Relaxed structures: Ir(001) on BeO(11−20) (wurtzite structure)

The metal film is strained to fit the substrate, and the learned potential PET-MAD placed it. DFT then relaxed the substrate's upper half and the film's two nearest planes, with the rest of the film rigid.

The interface (70 Be, 52 Ir and 70 O atoms), relaxed in r2SCAN+rVV10:
192
Lattice="-4.6535 -8.7249 0 9.3069 -4.3624 0 0 0 26.7859" pbc="T T F"
O 1.571 -10.339 5.502
O -1.571 -8.158 5.5
O 3.082 -8.158 5.5
O -3.082 -5.976 5.502
O 1.571 -5.976 5.502
O 6.225 -5.976 5.502
O -1.571 -3.795 5.5
O 3.082 -3.795 5.5
O 7.736 -3.795 5.5
O 1.571 -1.614 5.502
Be 2.936 -11.017 5.68
Be -2.934 -8.836 5.682
Be 1.719 -8.836 5.682
Be 6.373 -8.836 5.682
Be -1.718 -6.655 5.68
Be 2.936 -6.655 5.68
Be 7.589 -6.655 5.68
Be 1.719 -4.474 5.682
Be 6.373 -4.474 5.682
Be 2.936 -2.292 5.68
Be 0.76 -10.906 6.768
Be 5.413 -10.906 6.768
O -0.779 -10.373 6.801
O 3.874 -10.373 6.801
Be -0.759 -8.725 6.768
Be 3.894 -8.725 6.768
O -3.874 -8.192 6.801
O 0.78 -8.192 6.801
O 5.433 -8.192 6.801
Be 0.76 -6.544 6.768
Be 5.413 -6.544 6.768
O -0.779 -6.011 6.801
O 3.874 -6.011 6.801
Be -0.759 -4.362 6.768
Be 3.894 -4.362 6.768
Be 8.547 -4.362 6.768
O 0.78 -3.83 6.801
O 5.433 -3.829 6.801
Be 0.76 -2.181 6.768
O -0.779 -1.649 6.801
Be 3.099 -10.914 8.177
O 1.545 -10.379 8.164
Be -3.098 -8.733 8.178
Be 1.555 -8.733 8.178
Be 6.209 -8.733 8.178
O -1.545 -8.197 8.163
O 3.109 -8.197 8.163
Be -1.554 -6.552 8.177
Be 3.099 -6.552 8.177
Be 7.752 -6.552 8.177
O -3.108 -6.016 8.164
O 1.545 -6.016 8.164
O 6.199 -6.016 8.164
Be 1.555 -4.371 8.178
Be 6.209 -4.371 8.178
O -1.545 -3.835 8.163
O 3.109 -3.835 8.163
O 7.762 -3.835 8.163
Be 3.099 -2.189 8.177
O 1.545 -1.654 8.164
Be 0.776 -10.911 9.509
Be 5.429 -10.911 9.509
O -0.775 -10.378 9.509
O 3.878 -10.378 9.509
Be -0.775 -8.73 9.509
Be 3.878 -8.73 9.509
O -3.878 -8.196 9.509
O 0.776 -8.196 9.509
O 5.429 -8.196 9.509
Be 0.776 -6.549 9.509
Be 5.429 -6.549 9.509
O -0.775 -6.015 9.509
O 3.878 -6.015 9.509
Be -0.776 -4.368 9.509
Be 3.878 -4.368 9.509
Be 8.531 -4.368 9.509
O 0.776 -3.834 9.509
O 5.429 -3.834 9.509
Be 0.776 -2.186 9.509
O -0.775 -1.653 9.509
Be 3.107 -10.901 10.842
Be -3.091 -8.737 10.841
O 3.108 -8.193 10.829
Be 7.744 -6.552 10.839
Be 3.103 -6.546 10.847
O 1.547 -6.019 10.821
Be 1.544 -4.38 10.834
Be 6.198 -4.361 10.848
O 1.552 -10.377 10.866
Be 1.556 -8.728 10.851
Be 6.201 -8.726 10.861
O -1.55 -8.206 10.859
Be -1.551 -6.554 10.854
O -3.095 -6.016 10.855
O 6.201 -6.009 10.865
O -1.557 -3.835 10.861
O 3.097 -3.837 10.867
O 7.755 -3.829 10.853
Be 3.101 -2.198 10.86
O 1.549 -1.657 10.862
Be 0.766 -10.888 12.24
Be 5.456 -10.924 12.207
O -0.786 -10.395 12.239
O 3.936 -10.364 12.182
Be -0.766 -8.768 12.214
Be 3.893 -8.709 12.2
O -3.876 -8.199 12.198
O 0.748 -8.217 12.199
O 5.433 -8.187 12.231
Be 0.763 -6.577 12.182
Be 5.411 -6.537 12.241
O -0.778 -6.026 12.22
O 3.902 -5.985 12.204
Be -0.798 -4.384 12.227
Be 3.874 -4.365 12.248
Be 8.56 -4.364 12.179
O 0.719 -3.825 12.184
O 5.415 -3.789 12.216
Be 0.747 -2.201 12.199
O -0.771 -1.633 12.19
Be 1.566 -4.476 13.347
Be 3.113 -10.922 13.4
O 3.071 -8.143 13.394
Be 3.008 -6.603 13.422
Be 7.691 -6.537 13.42
O 1.579 -5.994 13.364
Be 6.294 -4.308 13.426
O 1.67 -10.323 13.501
Be -3.093 -8.779 13.464
Be 6.204 -8.803 13.539
Be 1.635 -8.721 13.483
O -1.597 -8.256 13.507
Be -1.523 -6.629 13.525
O -3.016 -6.049 13.501
O 6.27 -5.869 13.483
O 2.98 -3.791 13.513
O 7.788 -3.768 13.465
O -1.658 -3.743 13.49
Be 3.02 -2.216 13.54
O 1.505 -1.632 13.515
Ir 3.965 -12.58 15.493
Ir -1.252 -9.219 15.495
Ir 0.59 -1.883 15.507
Ir 2.415 -10.237 15.62
Ir 7.492 -7.653 15.619
Ir -2.948 -6.845 15.602
Ir 5.884 -5.263 15.563
Ir 2.129 -4.226 15.643
Ir 4.997 -8.849 15.741
Ir -0.442 -5.638 15.74
Ir 4.62 -2.872 15.669
Ir 0.992 -7.904 15.754
Ir 3.578 -6.565 15.78
Ir 4.296 -10.778 17.396
Ir -3.543 -8.709 17.376
Ir 2.919 -8.447 17.444
Ir 1.622 -6.007 17.436
Ir 8.081 -5.747 17.381
Ir 0.247 -3.675 17.389
Ir 6.57 -3.427 17.417
Ir 2.637 -2.3 17.402
Ir 0.387 -9.75 17.469
Ir -1.079 -7.413 17.479
Ir 5.629 -7.075 17.489
Ir -2.39 -5.065 17.491
Ir 4.177 -4.723 17.466
Ir 3.886 -12.605 19.316
Ir 2.454 -10.256 19.316
Ir -1.483 -9.249 19.316
Ir 4.96 -8.914 19.316
Ir 1.022 -7.907 19.316
Ir 7.466 -7.572 19.316
Ir -2.915 -6.9 19.316
Ir 3.528 -6.565 19.316
Ir -0.409 -5.558 19.316
Ir 6.034 -5.223 19.316
Ir 2.096 -4.216 19.316
Ir 4.602 -2.874 19.316
Ir 0.664 -1.867 19.316
Ir 4.423 -10.759 21.233
Ir 0.485 -9.753 21.233
Ir -3.452 -8.746 21.233
Ir 2.991 -8.41 21.233
Ir -0.946 -7.404 21.233
Ir 5.497 -7.068 21.233
Ir 1.559 -6.061 21.233
Ir 8.003 -5.726 21.233
Ir -2.378 -5.055 21.233
Ir 4.065 -4.719 21.233
Ir 0.128 -3.712 21.233
Ir 6.571 -3.377 21.233
Ir 2.633 -2.37 21.233

The substrate's slab alone (70 Be and 70 O atoms), relaxed in r2SCAN+rVV10:
140
Lattice="-4.6535 -8.7249 0 9.3069 -4.3624 0 0 0 26.7859" pbc="T T F"
O 1.571 -10.339 5.502
O -1.571 -8.158 5.5
O 3.082 -8.158 5.5
O -3.082 -5.976 5.502
O 1.571 -5.976 5.502
O 6.225 -5.976 5.502
O -1.571 -3.795 5.5
O 3.082 -3.795 5.5
O 7.736 -3.795 5.5
O 1.571 -1.614 5.502
Be 2.936 -11.017 5.68
Be -2.934 -8.836 5.682
Be 1.719 -8.836 5.682
Be 6.373 -8.836 5.682
Be -1.718 -6.655 5.68
Be 2.936 -6.655 5.68
Be 7.589 -6.655 5.68
Be 1.719 -4.474 5.682
Be 6.373 -4.474 5.682
Be 2.936 -2.292 5.68
Be 0.76 -10.906 6.768
Be 5.413 -10.906 6.768
O -0.779 -10.373 6.801
O 3.874 -10.373 6.801
Be -0.759 -8.725 6.768
Be 3.894 -8.725 6.768
O -3.874 -8.192 6.801
O 0.78 -8.192 6.801
O 5.433 -8.192 6.801
Be 0.76 -6.544 6.768
Be 5.413 -6.544 6.768
O -0.779 -6.011 6.801
O 3.874 -6.011 6.801
Be -0.759 -4.362 6.768
Be 3.894 -4.362 6.768
Be 8.547 -4.362 6.768
O 0.78 -3.83 6.801
O 5.433 -3.829 6.801
Be 0.76 -2.181 6.768
O -0.779 -1.649 6.801
Be 3.099 -10.914 8.177
O 1.545 -10.379 8.164
Be -3.098 -8.733 8.178
Be 1.555 -8.733 8.178
Be 6.209 -8.733 8.178
O -1.545 -8.197 8.163
O 3.109 -8.197 8.163
Be -1.554 -6.552 8.177
Be 3.099 -6.552 8.177
Be 7.752 -6.552 8.177
O -3.108 -6.016 8.164
O 1.545 -6.016 8.164
O 6.199 -6.016 8.164
Be 1.555 -4.371 8.178
Be 6.209 -4.371 8.178
O -1.545 -3.835 8.163
O 3.109 -3.835 8.163
O 7.762 -3.835 8.163
Be 3.099 -2.189 8.177
O 1.545 -1.654 8.164
Be 0.776 -10.911 9.509
Be 5.429 -10.911 9.509
O -0.775 -10.378 9.509
O 3.878 -10.378 9.509
Be -0.775 -8.73 9.509
Be 3.878 -8.73 9.509
O -3.878 -8.196 9.509
O 0.776 -8.196 9.509
O 5.429 -8.196 9.509
Be 0.776 -6.549 9.509
Be 5.429 -6.549 9.509
O -0.775 -6.015 9.509
O 3.878 -6.015 9.509
Be -0.776 -4.368 9.509
Be 3.878 -4.368 9.509
Be 8.531 -4.368 9.509
O 0.776 -3.834 9.509
O 5.429 -3.834 9.509
Be 0.776 -2.186 9.509
O -0.775 -1.653 9.509
Be 3.099 -10.914 10.84
Be -3.099 -8.733 10.841
Be 1.555 -8.733 10.841
Be 6.208 -8.733 10.841
Be -1.555 -6.552 10.84
Be 3.099 -6.551 10.84
Be 7.752 -6.551 10.84
Be 1.555 -4.37 10.841
Be 6.208 -4.37 10.841
Be 3.099 -2.189 10.84
O 1.545 -10.379 10.855
O -1.545 -8.198 10.855
O 3.109 -8.198 10.855
O -3.108 -6.016 10.855
O 1.545 -6.016 10.855
O 6.199 -6.016 10.855
O -1.545 -3.835 10.855
O 3.109 -3.835 10.855
O 7.762 -3.835 10.855
O 1.545 -1.654 10.855
Be 0.76 -10.907 12.25
Be 5.414 -10.907 12.25
O -0.779 -10.374 12.217
O 3.874 -10.374 12.217
Be -0.76 -8.726 12.25
Be 3.893 -8.726 12.25
O -3.874 -8.192 12.217
O 0.779 -8.192 12.217
O 5.433 -8.192 12.217
Be 0.76 -6.544 12.25
Be 5.414 -6.544 12.25
O -0.779 -6.011 12.217
O 3.874 -6.011 12.217
Be -0.76 -4.363 12.25
Be 3.893 -4.363 12.25
Be 8.547 -4.363 12.25
O 0.779 -3.83 12.217
O 5.433 -3.83 12.217
Be 0.76 -2.182 12.25
O -0.779 -1.649 12.217
Be 2.934 -11.019 13.334
Be -2.933 -8.838 13.334
Be 1.721 -8.838 13.334
Be 6.374 -8.838 13.334
Be -1.719 -6.657 13.334
Be 2.934 -6.657 13.334
Be 7.588 -6.657 13.334
Be 1.721 -4.476 13.334
Be 6.374 -4.476 13.334
Be 2.934 -2.294 13.334
O 1.572 -10.339 13.517
O -1.572 -8.159 13.517
O 3.082 -8.159 13.517
O -3.082 -5.977 13.517
O 1.572 -5.977 13.517
O 6.225 -5.977 13.517
O -1.572 -3.796 13.517
O 3.082 -3.796 13.517
O 7.735 -3.796 13.517
O 1.572 -1.615 13.517

The strained film alone (52 Ir atoms), relaxed in r2SCAN+rVV10:
52
Lattice="-4.6535 -8.7249 0 9.3069 -4.3624 0 0 0 26.7859" pbc="T T F"
Ir 2.325 -10.665 15.962
Ir -1.612 -9.659 15.962
Ir 4.831 -9.323 15.962
Ir 0.894 -8.316 15.962
Ir 7.337 -7.981 15.962
Ir -3.044 -7.31 15.962
Ir 3.399 -6.974 15.962
Ir -0.538 -5.967 15.962
Ir 5.905 -5.632 15.962
Ir 1.967 -4.625 15.962
Ir 8.411 -4.29 15.962
Ir 4.473 -3.283 15.962
Ir 0.536 -2.276 15.962
Ir 4.295 -11.169 17.721
Ir 0.357 -10.162 17.721
Ir -3.58 -9.155 17.721
Ir 2.863 -8.82 17.721
Ir -1.074 -7.813 17.721
Ir 5.369 -7.477 17.721
Ir 1.431 -6.471 17.721
Ir 7.875 -6.135 17.721
Ir -2.506 -5.464 17.721
Ir 3.937 -5.128 17.721
Ir -0.001 -4.122 17.721
Ir 6.443 -3.786 17.721
Ir 2.505 -2.779 17.721
Ir 2.327 -10.665 19.609
Ir -1.611 -9.658 19.609
Ir 4.832 -9.322 19.609
Ir 0.895 -8.315 19.609
Ir 7.338 -7.98 19.609
Ir -3.043 -7.309 19.609
Ir 3.401 -6.973 19.609
Ir -0.537 -5.967 19.609
Ir 5.906 -5.631 19.609
Ir 1.969 -4.624 19.609
Ir 8.412 -4.289 19.609
Ir 4.474 -3.282 19.609
Ir 0.537 -2.275 19.609
Ir 4.295 -11.168 21.526
Ir 0.358 -10.161 21.526
Ir -3.58 -9.154 21.526
Ir 2.864 -8.819 21.526
Ir -1.074 -7.812 21.526
Ir 5.369 -7.477 21.526
Ir 1.432 -6.47 21.526
Ir 7.875 -6.134 21.526
Ir -2.506 -5.463 21.526
Ir 3.938 -5.128 21.526
Ir 0 -4.121 21.526
Ir 6.443 -3.785 21.526
Ir 2.506 -2.779 21.526
